Relaxed surfaces of RbLaO2 (P63/mmc)

Miller indices refer to the conventional cell with roughly a = 3.7 Å, c = 13.0 Å. A slab's termination, or an adsorbate's site, needn't be the most stable one. Unless it was free, the lattice is the bulk crystal's, which may come from another functional.

A (0001) slab (4 La, 8 O and 4 Rb atoms), relaxed in r2SCAN+rVV10:
16
Lattice="3.7186 0 0 0 6.4408 0 0 0 28.9116" pbc="T T F"
Rb 1.859 0.888 8.255
O 0 2.021 9.917
O 1.859 5.492 10.141
La 1.859 3.268 11.064
La 0 0.02 11.345
O 0 4.234 12.332
O 1.859 1.189 12.452
Rb 0 2.209 14.403
Rb 1.859 5.43 14.508
O 0 4.409 16.46
O 1.859 1.014 16.579
La 1.859 3.24 17.566
La 0 0.048 17.848
O 0 2.271 18.771
O 1.859 5.241 18.995
Rb 0 4.109 20.657

A (10-10) slab (8 La, 16 O and 8 Rb atoms), relaxed in r2SCAN+rVV10 with the first 16 atoms held:
32
Lattice="3.7186 0 0 0 13.0116 0 0 0 29.8551" pbc="T T F"
Rb 1.859 3.253 12.244
O 1.859 7.7 12.244
O 1.859 11.817 12.244
La 0 0 13.317
La 0 6.506 13.317
O 1.859 1.195 14.391
O 1.859 5.311 14.391
Rb 1.859 9.759 14.391
Rb 0 3.253 15.464
O 0 7.7 15.464
O 0 11.817 15.464
La 1.859 0 16.538
La 1.859 6.506 16.538
O 0 1.195 17.611
O 0 5.311 17.611
Rb 0 9.759 17.611
Rb 1.859 9.759 8.113
O 0 7.814 9.271
O 0 11.704 9.271
La 1.859 6.62 10.158
La 1.859 12.898 10.158
O 0 1.093 11.197
O 0 5.413 11.197
Rb 0 9.759 11.308
Rb 1.859 3.253 18.547
O 1.859 7.598 18.658
O 1.859 11.919 18.658
La 0 0.114 19.697
La 0 6.392 19.697
O 1.859 1.308 20.584
O 1.859 5.198 20.584
Rb 0 3.253 21.742

A (21-30) slab (18 La, 36 O and 18 Rb atoms), relaxed in r2SCAN+rVV10:
72
Lattice="9.8385 0 0 0 13.0116 0 0 0 27.2605" pbc="T T F"
Rb 2.634 9.759 7.811
O 4.298 7.69 8.571
O 4.298 11.827 8.571
La 6.246 0.049 8.93
Rb 0.053 3.253 8.92
La 6.246 6.457 8.93
Rb 8.807 9.759 9.112
O 8.171 1.248 9.357
O 8.171 5.258 9.357
O 0.827 7.864 9.818
O 0.827 11.654 9.818
La 2.805 6.7 10.049
La 2.805 12.817 10.049
O 4.921 1.116 10.385
O 4.921 5.389 10.385
Rb 5.025 9.759 10.431
O 7.033 7.716 10.662
O 7.033 11.802 10.662
Rb 6.852 3.253 10.836
La 9.173 0.014 11.079
La 9.173 6.491 11.079
O 1.425 1.174 11.555
O 1.425 5.332 11.555
Rb 3.444 3.253 11.751
Rb 1.434 9.759 11.821
O 3.513 7.712 12.022
O 3.513 11.805 12.022
La 5.628 -0.001 12.487
La 5.628 6.507 12.487
O 7.708 1.19 12.848
O 7.708 5.315 12.848
Rb 7.792 9.759 12.774
Rb 9.815 3.253 13.08
O 9.826 7.67 13.269
O 9.826 11.847 13.269
La 2.108 0 13.63
La 2.108 6.506 13.63
O 4.229 1.164 13.991
O 4.229 5.342 13.991
Rb 4.24 9.759 14.181
O 6.347 7.696 14.413
O 6.347 11.821 14.413
Rb 6.263 3.253 14.486
La 8.427 0.001 14.774
La 8.427 6.505 14.774
O 0.703 1.207 15.238
O 0.703 5.299 15.238
Rb 2.782 3.253 15.439
Rb 0.773 9.759 15.51
O 2.791 7.679 15.705
O 2.791 11.838 15.705
La 4.882 6.52 16.182
La 4.882 12.997 16.182
Rb 7.203 9.759 16.424
O 7.022 1.21 16.599
O 7.022 5.296 16.599
Rb 9.03 3.253 16.83
O 9.134 7.622 16.876
O 9.134 11.895 16.876
La 1.411 0.194 17.212
La 1.411 6.312 17.212
O 3.39 1.358 17.442
O 3.39 5.148 17.442
O 5.884 7.754 17.904
O 5.884 11.764 17.904
Rb 5.248 3.253 18.149
La 7.809 6.554 18.331
Rb 4.163 9.759 18.34
La 7.809 12.963 18.331
O 9.757 1.184 18.69
O 9.757 5.321 18.69
Rb 1.583 3.253 19.45

A (0001) slab (8 La, 16 O and 8 Rb atoms), relaxed in r2SCAN+rVV10 with the first 18 atoms held:
32
Lattice="3.7186 0 0 0 6.4408 0 0 0 41.9232" pbc="T T F"
Rb 0 2.147 14.456
Rb 1.859 5.367 14.456
O 1.859 1.073 16.514
O 0 4.294 16.514
La 0 0 17.709
La 1.859 3.22 17.709
O 0 2.147 18.903
O 1.859 5.367 18.903
Rb 1.859 1.073 20.962
Rb 0 4.294 20.962
O 0 2.147 23.02
O 1.859 5.367 23.02
La 0 0 24.214
La 1.859 3.22 24.214
O 1.859 1.073 25.409
O 0 4.294 25.409
Rb 0 2.147 27.467
Rb 1.859 5.367 27.467
Rb 1.859 0.864 8.261
O 0 1.996 9.928
O 1.859 5.449 10.14
La 1.859 3.231 11.084
La 0 6.427 11.338
O 1.859 1.136 12.448
O 0 4.209 12.355
O 0 4.357 29.475
O 1.859 0.988 29.568
La 1.859 3.207 30.585
La 0 0.01 30.839
O 0 2.228 31.784
O 1.859 5.216 31.995
Rb 0 4.084 33.662
